Relaxed structures: amorphous Si66Al22B12 oxynitride with 18% N

A learned potential made each cell by melting and quenching, and DFT then relaxed it at 0 K.

A cell of the glass, with its volume free (Al8B5N11O51Si24), relaxed in r2SCAN+rVV10:
99
Lattice="11.1492 0 0 0 11.1492 0 0 0 11.1492" pbc="T T T"
Si 4.352 1.876 0.399
Si 10.244 8.765 0.515
O 10.399 10.341 0.464
Si 10.018 0.742 0.622
Si 1.662 4.964 0.691
O 0.111 5.406 0.672
Si 1.522 2.036 0.784
O 2.959 1.306 1.033
O 8.718 5.842 1.081
Si 7.793 7.167 1.147
O 8.827 8.417 1.213
O 0.25 1.272 1.354
O 5.548 2.136 1.432
O 1.687 3.513 1.396
O 8.744 1.013 1.52
O 2.685 5.844 1.514
O 0.175 8.057 1.526
Si 10.002 5.113 1.7
O 5.91 4.888 1.752
O 9.78 3.563 1.934
O 2.349 8.873 1.935
B 1.287 7.971 2.286
Si 5.789 3.404 2.44
Al 8.705 2.389 2.536
B 5.723 6.035 2.49
O 6.87 6.994 2.551
B 2.288 9.876 2.763
O 10.292 5.744 3.191
Al 2.992 6.122 3.213
N 7.155 3.033 3.328
O 4.415 3.527 3.307
N 4.735 6.453 3.389
N 1.461 7.174 3.486
N 1.983 10.759 3.631
O 6.105 0.665 4.149
O 8.741 1.314 4.079
Si 0.001 6.669 4.158
Al 5.973 7.545 4.169
O 5.665 9.217 4.247
Si 7.179 1.809 4.478
O 2.717 2.012 4.511
Si 3.55 3.371 4.621
O 2.549 4.777 4.585
O 10.267 7.963 4.601
Si 2.67 0.424 4.876
B 9.714 0.729 4.935
Si 5.59 10.57 5.083
O 10.707 1.559 5.213
O 4.053 10.976 5.411
O 6.82 6.87 5.493
N 9.427 10.59 5.486
O 0.203 5.815 5.644
Si 9.537 8.979 5.563
O 7.259 2.144 6.033
O 4.406 3.444 5.966
Si 1.626 4.914 6.029
O 1.765 0.396 6.281
O 1.317 3.411 6.352
O 6.445 10.577 6.434
Al 0.634 1.834 6.502
N 8.478 8.551 6.738
Si 7.53 7.132 6.91
Al 8.064 10.336 6.952
O 2.376 5.756 7.144
N 8.701 5.799 7.251
Si 5.079 3.448 7.44
O 6.401 4.365 7.427
Si 10.332 6.125 7.377
Si 7.316 1.79 7.638
O 10.876 7.655 7.567
Al 2.256 10.788 7.844
N 5.551 1.878 8.004
N 8.392 0.526 8.102
N 0.096 1.672 8.241
Si 7.868 4.549 8.226
O 6.553 7.27 8.167
O 3.964 10.575 8.177
N 8.466 2.958 8.293
O 0.042 5.172 8.319
O 3.904 3.93 8.458
O 0.995 9.801 8.458
O 2.548 1.313 8.625
Al 1.633 5.822 8.738
Si 4.369 0.859 8.77
Si 9.562 1.66 8.77
Si 0.436 8.367 8.923
B 1.239 1.803 9.098
O 1.626 7.403 9.374
O 7.51 5.156 9.651
Al 6.368 6.488 9.716
Si 3.917 4.562 9.951
O 4.756 5.871 10.019
O 10.454 8.318 10.111
O 2.259 4.937 10.218
O 4.72 0.864 10.347
O 9.749 1.45 10.356
O 1.262 2.287 10.351
O 4.102 3.371 10.985
O 6.78 7.398 11.118

A cell of the glass, with its volume free (Al8B4N12O52Si26), relaxed in r2SCAN+rVV10:
102
Lattice="11.0721 0 0 0 11.0721 0 0 0 11.0721" pbc="T T T"
O 4.872 10.678 0.333
O 10.997 1.317 0.453
O 7.823 9.344 0.453
O 2.165 0.094 1.127
Al 1.922 9.464 1.211
O 5.714 8.116 1.346
Si 1.166 1.275 1.437
Si 4.052 2.411 1.384
O 2.35 2.537 1.43
O 10.067 7.635 1.379
N 4.284 4.172 1.468
Al 2.326 4.408 1.472
Si 7.022 9.005 1.822
Si 4.854 10.749 1.942
O 4.424 1.203 2.388
O 3.777 9.517 2.376
O 6.387 10.414 2.387
O 3.796 6.699 2.473
O 1.228 4.985 2.642
Si 4.581 8.08 2.553
O 1.018 9.051 2.622
O 9.01 5.591 2.698
Si 9.359 7.187 2.743
O 0.562 1.248 2.924
N 7.841 7.993 2.938
Al 4.798 5.3 2.959
N 6.474 5.861 3.567
B 6.687 7.295 3.597
B 0.829 4.429 3.812
O 7.872 3.499 3.923
Si 7.968 5.102 3.882
O 3.834 4.398 4.05
N 5.574 8.184 3.974
Si 0.179 8.99 3.981
N 10.437 7.483 4.073
O 10.007 10.074 4.134
O 1.423 3.24 4.226
Si 1.074 1.717 4.367
O 5.945 1.778 4.558
O 10.921 4.868 4.616
O 4.482 10.483 4.646
O 2.488 0.919 4.85
O 8.542 1.116 4.785
Si 7.407 2.291 4.911
Al 4.436 1.088 5.163
O 8.654 5.799 5.239
Si 10.26 6.222 5.227
O 1.216 9.424 5.211
Si 9.708 0.129 5.264
Si 5.07 9.162 5.302
N 0.163 0.886 5.545
Si 3.571 4.429 5.61
Si 1.525 10.896 5.804
O 3.979 2.917 6.098
O 2.127 4.831 6.144
O 4.02 8.158 6.092
O 4.606 5.478 6.331
O 7.509 2.904 6.425
O 10.968 6.553 6.634
N 6.057 9.707 6.66
O 9.301 10.498 6.716
N 4.764 0.789 6.982
Si 4.164 6.865 7.048
B 5.949 0.067 7.133
O 2.181 10.884 7.232
Al 1.381 5.911 7.258
Si 4.326 2.276 7.611
N 7.101 0.648 7.838
Si 7.144 2.388 7.921
O 2.798 6.762 7.872
N 5.727 7.161 7.887
Si 6.008 8.847 8.109
Si 8.458 10.744 8.063
B 6.68 6.272 8.216
O 5.642 2.975 8.287
N 2.864 2.353 8.494
Si 2.188 0.759 8.582
O 7.65 5.601 8.607
O 1.023 4.876 8.704
O 7.567 9.173 8.671
O 0.673 0.79 9.038
O 8.189 2.894 9.01
O 5.006 9.24 9.271
Al 2.479 3.926 9.365
N 9.232 10.705 9.558
O 3.12 10.983 9.562
O 4.009 4.632 9.842
Al 8.145 4.385 9.876
O 9.442 7.996 9.977
Si 8.494 9.294 10.091
Si 0.269 5.211 10.164
Al 10.845 0.08 10.298
O 9.812 4.807 10.312
Si 3.948 9.866 10.336
O 0.574 6.763 10.543
O 6.627 4.442 10.82
Si 5.084 4.016 10.884
O 1.491 4.358 10.948
O 4.809 2.352 11.017
Si 10.687 7.971 11.022
O 2.992 8.792 11.055
O 0.319 9.462 11.052

A cell of the glass, with its volume free (Al9B4N11O51Si24), relaxed in r2SCAN+rVV10:
99
Lattice="10.6828 0 0 0 10.6828 0 0 0 10.6828" pbc="T T T"
Si 10.064 10.13 0.219
N 4.625 1.365 0.322
Si 5.611 8.735 0.387
O 7.534 1.814 0.456
O 6.426 10.152 0.682
O 2.319 1.01 0.806
N 9.58 3.776 0.905
Si 6.196 1.069 0.986
B 3.394 1.787 1.003
N 0.271 6.209 1.079
Si 1.914 6.702 1.208
Si 3.982 4.394 1.479
N 8.478 7.439 1.587
O 3.256 2.957 1.707
O 5.294 8.106 1.811
O 9.648 9.996 1.81
O 1.844 8.154 1.987
N 2.892 5.587 2.106
O 5.394 4.232 2.262
Si 9.798 6.59 2.255
O 6.091 1.622 2.519
Si 8.757 8.861 2.534
Si 9.371 3.727 2.599
O 7.795 3.685 2.931
O 10.049 2.337 3.147
Si 6.289 3.139 3.057
O 10.169 7.989 3.22
N 9.876 5.257 3.359
Si 1.175 8.364 3.442
Al 5.849 8.568 3.439
O 7.529 9.231 3.421
Si 2.714 5.653 3.79
O 1.43 9.851 3.887
O 4.856 9.861 3.95
N 1.543 6.871 4.2
O 1.564 4.504 4.506
O 4.034 5.291 4.51
Si 0.366 5.662 4.545
Al 1.999 0.546 4.737
Si 10.012 1.84 4.711
O 6.019 3.151 4.667
O 5.627 7.377 4.673
O 3.564 1.169 4.798
O 0.988 1.999 5.044
Si 4.728 0.101 5.229
O 9.893 0.29 5.208
O 8.831 2.681 5.325
O 8.043 6.877 5.326
Al 4.747 4.129 5.55
O 6.067 0.705 5.838
Al 7.477 3.668 5.839
Si 6.512 6.712 5.805
O 10.465 8.497 5.789
Al 1.807 3.361 5.938
O 6.218 5.071 6.019
O 10.47 5.857 6.059
Si 10.607 9.99 6.307
O 3.438 3.415 6.388
Al 9.327 7.279 6.37
O 1.537 10.521 6.404
O 4.005 9.942 6.506
B 10.044 4.596 6.816
O 0.394 3.746 6.894
N 8.682 4.658 7.084
O 6.241 7.251 7.327
Al 6.602 0.986 7.446
O 6.913 2.811 7.403
Si 2.734 9.966 7.449
O 8.76 7.956 7.825
O 10.229 10.155 7.855
O 7.769 10.537 7.992
O 2.291 8.628 8.16
Si 7.755 3.982 8.308
Si 8.831 9.448 8.42
O 5.383 0.653 8.603
O 2.825 0.325 8.823
O 4.444 6.231 8.805
Si 6.032 6.554 8.779
O 2.647 4.718 8.851
O 6.745 5.076 8.941
B 1.565 3.96 9.236
O 8.681 3.137 9.288
O 1.603 2.637 9.375
B 3.737 5.253 9.442
O 0.421 4.723 9.469
Si 4.299 0.348 9.669
Al 2.341 8.721 9.899
Al 1.244 1.114 10.133
O 8.954 6.129 10.057
N 6.56 7.637 10.067
N 9.006 9.06 10.091
O 4.199 9.375 10.232
O 0.967 9.791 10.424
N 10.099 1.091 10.501
O 2.497 7.103 10.471
Si 8.259 7.547 10.539
O 4.239 4.745 10.626
Si 8.999 2.361 10.666
Si 10.137 5.151 10.653

A cell of the glass, with its volume free (Al8B5N11O51Si24), relaxed in r2SCAN+rVV10:
99
Lattice="10.8908 0 0 0 10.8908 0 0 0 10.8908" pbc="T T T"
B 8.023 5.998 0.176
O 10.355 0.05 0.384
N 1.534 2.905 0.412
Al 7.462 1.534 0.517
Si 7.114 8.622 0.503
Al 4.803 10.512 0.717
O 7.073 6.945 0.835
O 0.868 8.829 0.81
Al 5.343 3.678 0.902
Si 0.159 3.904 0.877
O 8.597 8.987 0.947
O 5.31 5.414 1.049
O 8.555 5.208 1.082
O 5.935 9.334 1.283
N 6.985 3.042 1.382
O 0.375 5.369 1.518
Si 9.32 10.365 1.489
Al 2.624 2.147 1.647
O 9.831 3.107 1.635
B 6.066 6.265 1.707
O 8.123 0.493 1.753
Si 8.359 3.797 1.918
O 3.7 0.527 2
O 4.002 3.226 2.027
Si 0.749 8.984 2.428
Si 0.899 5.947 2.916
O 2.171 9.623 2.873
N 10.204 9.835 2.85
O 1.702 2.761 3.055
O 2.397 5.493 3.067
N 6.068 6.565 3.083
O 0.681 7.52 3.075
Al 3.079 3.985 3.364
O 8.38 4.267 3.474
Si 3.213 10.67 3.527
B 4.849 6.239 3.868
O 3.91 7.199 3.968
O 10.847 5.275 4.055
O 8.667 6.813 4.133
Si 7.141 7.398 4.174
N 7.268 9.106 4.206
Al 8.986 9.719 4.173
Si 9.267 5.298 4.339
O 4.583 4.938 4.395
N 4.45 9.788 4.412
O 2.445 0.782 4.502
Al 1.443 2.207 4.747
Si 3.618 8.372 5.028
O 2.847 3.391 5.124
Si 6.044 9.966 5.122
O 2.137 8.886 5.35
O 6.342 0.611 5.48
O 6.391 6.845 5.529
O 9.415 10.553 5.544
N 10.708 2.212 5.786
Si 4.226 4.006 5.761
O 5.414 2.975 5.868
O 9.205 4.775 5.853
O 7.951 2.479 6.086
Si 10.317 0.627 6.443
Si 6.495 1.91 6.438
Si 9.359 3.247 6.391
O 4.083 7.627 6.416
O 6.034 9.216 6.593
Si 5.656 7.646 6.752
Si 1.637 9.302 6.845
O 0.768 10.666 6.792
O 3.87 4.627 7.189
N 0.717 7.964 7.288
O 1.843 5.747 7.351
B 0.821 6.592 7.566
O 8.427 7.869 7.645
O 9.37 0.85 7.757
B 2.61 4.705 7.77
O 2.912 9.659 7.81
O 6.134 1.707 8.033
N 9.324 3.555 8.086
O 6.042 6.891 8.114
O 10.474 6.182 8.211
Al 10.044 8.058 8.166
O 2.21 3.747 8.639
Si 7.458 7.316 8.792
Si 9.553 2.005 8.891
O 3.777 1.016 9.015
Si 9.646 4.958 9.026
O 0.297 1.914 9.072
Si 3.066 10.436 9.226
Si 5.2 1.728 9.386
O 10.296 9.016 9.524
Si 1.098 3.174 9.682
N 8.294 6.023 9.672
O 7.042 8.533 9.793
O 1.574 10.594 9.815
O 8.518 1.793 10.069
O 4.989 3.122 10.146
N 10.733 4.311 10.132
O 3.928 9.719 10.365
Si 0.357 9.817 10.51
O 5.881 0.808 10.678

A cell of the glass, with its volume free (Al8B5N11O51Si24), relaxed in r2SCAN+rVV10:
99
Lattice="10.7453 0 0 0 10.7453 0 0 0 10.7453" pbc="T T T"
O 1.445 1.951 0.084
O 10.695 5.47 0.145
O 0.668 8.214 0.399
Al 8.787 2.048 0.546
Si 8.2 8.429 0.66
O 7.109 1.762 0.992
O 4.708 6.878 0.954
Si 3.944 0.024 1.149
Si 0.437 6.751 1.068
N 2.273 10.35 1.14
O 2.043 6.316 1.213
N 9.276 7.362 1.264
Si 1.812 1.221 1.458
O 7.166 9.153 1.604
O 3.352 1.615 1.927
Si 3.465 6.44 1.934
O 9.207 2.139 2.277
O 3.858 4.929 2.369
N 4.912 10.442 2.448
O 0.905 1.593 2.705
B 9.502 7.239 2.663
Al 7.38 1.997 2.77
O 5.533 2.868 2.762
O 0.1 6.666 2.783
Si 6.365 9.702 2.949
Al 4.606 1.395 3.162
O 3.336 7.554 3.153
Si 4.964 4.31 3.375
Si 10.241 1.57 3.507
N 7.189 0.268 3.661
O 5.993 5.53 3.68
O 8.839 7.589 3.718
O 6.18 8.311 3.813
O 9.447 4.865 4.031
O 9.903 0.134 4.077
N 7.495 2.896 4.392
Al 0.186 5.683 4.357
O 4.075 3.782 4.634
Si 6.079 6.877 4.639
O 1.767 5.111 4.697
Si 3.478 7.984 4.728
O 10.192 2.603 4.752
O 4.872 1.228 4.905
Si 8.883 3.633 4.915
Al 6.691 1.464 5.122
O 3.894 9.535 5.077
Al 8.567 10.401 5.13
O 4.604 7.001 5.345
Al 8.771 7.441 5.446
Si 2.813 4.236 5.545
O 2.048 7.796 5.52
O 7.245 6.67 5.708
Si 4.07 0.167 5.909
O 10.261 6.431 5.933
O 9.001 8.998 5.985
O 2.633 0.814 6.093
O 1.97 3.015 6.188
N 7.483 0.521 6.356
O 8.802 4.115 6.489
B 1.957 1.796 6.757
O 3.533 4.876 6.873
O 1.051 9.828 6.891
Si 1.765 8.401 7.012
O 4.923 0.233 7.273
Si 10.722 6.183 7.505
B 8.421 4.715 7.626
Si 6.545 10.726 7.59
O 1.172 5.139 7.739
O 3.248 8.399 7.73
O 0.701 7.566 7.936
O 6.522 9.091 7.856
N 1.242 1.515 8.003
Si 0.523 10.697 8.147
O 7.217 4.496 8.244
Si 2.709 4.971 8.256
O 9.664 10.618 8.262
N 9.407 5.525 8.416
N 7.103 0.649 9.076
O 3.345 6.174 9.125
Si 3.876 7.731 9.084
B 6.683 8.491 9.06
O 2.57 3.62 9.151
Si 1.326 2.588 9.34
Si 8.534 10.554 9.435
O 10.591 3.265 9.505
N 5.572 7.652 9.537
O 1.154 10.065 9.474
Si 6.859 4.309 9.819
Si 9.83 4.649 9.836
N 7.952 8.861 9.804
O 5.778 3.175 9.962
Al 6.042 1.481 10.308
O 3.17 8.548 10.289
O 4.624 0.497 10.543
O 8.434 3.852 10.482
O 9.299 0.504 10.702
O 6.49 5.656 10.651
B 5.58 6.699 10.668
Si 1.779 9.262 10.69

A cell of the glass, with its volume free (Al8B4N12O52Si26), relaxed in r2SCAN+rVV10:
102
Lattice="10.8261 0 0 0 10.8261 0 0 0 10.8261" pbc="T T T"
N 5.541 3.042 0.2
O 9.53 10.45 0.228
O 4.621 7.658 0.33
Si 3.963 2.318 0.363
B 9.137 0.884 0.611
Al 10.7 7.003 0.578
N 9.018 6.296 0.966
O 3.138 3.615 1.114
Al 1.303 3.412 1.166
Si 3.051 10.412 1.189
O 3.791 1.052 1.375
N 1.26 10.526 1.377
O 9.836 1.497 1.598
Si 6.216 3.466 1.787
Si 4.149 7.642 1.923
O 7.703 4.127 1.957
O 0.798 4.821 2.025
N 0.672 7.576 2.092
N 3.271 9.075 2.169
Si 8.673 5.391 2.27
N 3.165 6.212 2.287
O 1.342 2.085 2.392
O 5.241 4.582 2.443
Si 3.639 4.592 2.492
O 6.327 10.463 2.527
Si 0.167 0.876 2.583
Si 1.473 6.209 2.624
O 6.021 2.202 2.744
O 5.577 7.591 2.712
Al 1.431 9.111 2.796
Al 6.682 8.851 2.967
O 10.7 10.234 3.321
Si 6.642 0.901 3.462
O 8.202 1.272 3.678
O 2.86 3.834 3.661
O 8.173 8.77 3.695
N 9.163 5.521 3.875
O 10.587 1.903 4.077
Al 1.56 2.721 4.088
O 1.148 6.066 4.24
O 1.989 9.152 4.465
Al 9.576 9.399 4.465
Si 10.467 6.422 4.68
O 6.088 0.666 4.971
Si 9.206 1.483 4.955
O 3.699 7.179 5.07
O 10.214 7.903 5.141
O 2.137 1.434 5.156
O 4.672 9.457 5.327
Al 8.815 4.575 5.426
Si 3.206 8.738 5.369
N 9.369 10.802 5.698
N 8.714 2.818 5.945
O 1.2 3.579 5.889
O 4.351 4.673 5.894
O 10.371 5.329 6.049
Si 5.749 10.385 6.086
Si 4.056 6.195 6.261
O 5.996 2.798 6.397
Si 2.023 2.195 6.54
O 7.127 9.658 6.639
B 0.505 4.495 6.686
N 7.526 4.978 6.723
B 6.588 5.891 6.871
O 5.576 6.682 6.906
O 2.708 8.786 6.93
Si 7.437 3.188 7.045
Si 4.682 3.51 6.984
O 3.461 2.531 7.12
Si 8.592 10.305 7.09
O 2.867 6.225 7.346
O 5.132 0.16 7.465
O 1.197 1.774 7.833
O 0.582 7.488 7.912
Si 2.184 7.604 7.9
O 9.518 9.28 7.915
O 0.68 4.498 7.992
O 8.348 0.677 8.158
O 4.927 4.18 8.459
N 7.165 2.86 8.714
Si 10.139 8.069 8.728
B 5.465 10.399 8.668
O 5.147 9.082 8.912
O 8.979 7.08 9.125
Si 7.443 1.31 9.336
Si 1.496 1.783 9.437
O 2.779 7.817 9.364
O 9.346 4.399 9.517
O 6.171 0.308 9.588
Si 6.093 3.896 9.593
Si 0.113 4.478 9.55
O 0.891 0.284 9.697
O 3.106 1.931 9.857
O 6.75 5.285 10.018
Si 4.037 8.601 9.994
Al 8.418 5.749 10.106
O 0.043 8.561 10.237
N 0.777 3.065 10.288
O 0.596 5.837 10.294
O 3.423 10.021 10.485
O 8.128 1.51 10.799
Si 0.289 10.139 10.823
